Relaxed surfaces of Hf3C2P2 (P-3m1)

Miller indices refer to the conventional cell with roughly a = 3.4 Å, c = 10.9 Å. A slab's termination, or an adsorbate's site, needn't be the most stable one. Unless it was free, the lattice is the bulk crystal's, which may come from another functional.

A (0001) slab (4 C, 6 Hf and 4 P atoms), relaxed in r2SCAN:
14
Lattice="3.3691 0 0 0 5.8354 0 0 0 23.597" pbc="T T F"
P 1.693 4.131 7.118
P 0.008 5.709 7.264
Hf 1.693 0.92 9.251
Hf 0.008 3.916 9.318
C 0.008 1.951 10.391
C 1.693 4.904 10.463
Hf 0.008 0.018 11.8
Hf 1.693 2.936 11.8
C 1.693 0.968 13.137
C 0.008 3.92 13.209
Hf 0.008 1.955 14.282
Hf 1.693 4.951 14.349
P 0.008 0.163 16.336
P 1.693 1.74 16.482
